Relaxed structures from a DFT study of gaseous GaF3(CO); name: carbonyltrifluorogallium

They can include metastable forms and fragments. An ion may have rearranged or come apart. Learned potentials proposed many of the starting structures.

The neutral form of GaF3(CO) (1 C, 3 F, 1 Ga and 1 O atoms, singlet), relaxed in ωB97X-D3(BJ):
6
pbc="F F F"
Ga -0.573 -0.059 0.63
F -1.189 -1.628 0.177
F -1.483 1.363 0.186
F 0.571 0.049 1.944
C 0.963 0.098 -1.056
O 1.711 0.176 -1.881

The cation of GaF3(CO) (1 C, 3 F, 1 Ga and 1 O atoms, charge +1, doublet), relaxed in ωB97X-D3(BJ):
6
pbc="F F F"
Ga -1.341 -0.245 0.43
F -1.86 -1.801 0.813
F -1.544 1.423 0.253
F 0.524 -0.471 -0.103
C 1.573 0.645 -0.559
O 2.647 0.45 -0.833

The anion of GaF3(CO) (1 C, 3 F, 1 Ga and 1 O atoms, charge -1, doublet), relaxed in ωB97X-D3(BJ):
6
pbc="F F F"
Ga -0.261 -0.035 0.45
F -1.172 -1.569 0.688
F -1.358 1.362 0.744
F 1.076 0.023 1.658
C 0.317 0.05 -1.536
O 1.398 0.169 -2.004

The neutral form of GaF2(CO) (1 C, 2 F, 1 Ga and 1 O atoms, doublet), relaxed in ωB97X-D3(BJ):
5
pbc="F F F"
Ga -1.14 -0.493 -0.527
F -0.905 0.93 -1.553
F -1.618 -0.141 1.142
C 1.317 -0.24 0.268
O 2.346 -0.056 0.67

The cation of GaF2(CO) (1 C, 2 F, 1 Ga and 1 O atoms, charge +1, singlet), relaxed in ωB97X-D3(BJ):
5
pbc="F F F"
Ga -0.144 0.433 0.795
F -0.972 -0.693 1.745
F 0.548 1.96 0.579
C 0.197 -0.588 -1.079
O 0.37 -1.112 -2.041

The anion of GaF2(CO) (1 C, 2 F, 1 Ga and 1 O atoms, charge -1, singlet), relaxed in ωB97X-D3(BJ):
5
pbc="F F F"
Ga -1.99 -0.04 -0.543
F -0.451 0.55 -1.447
F -1.111 -0.496 1.055
C 1.663 -0.506 0.229
O 1.889 0.491 0.707
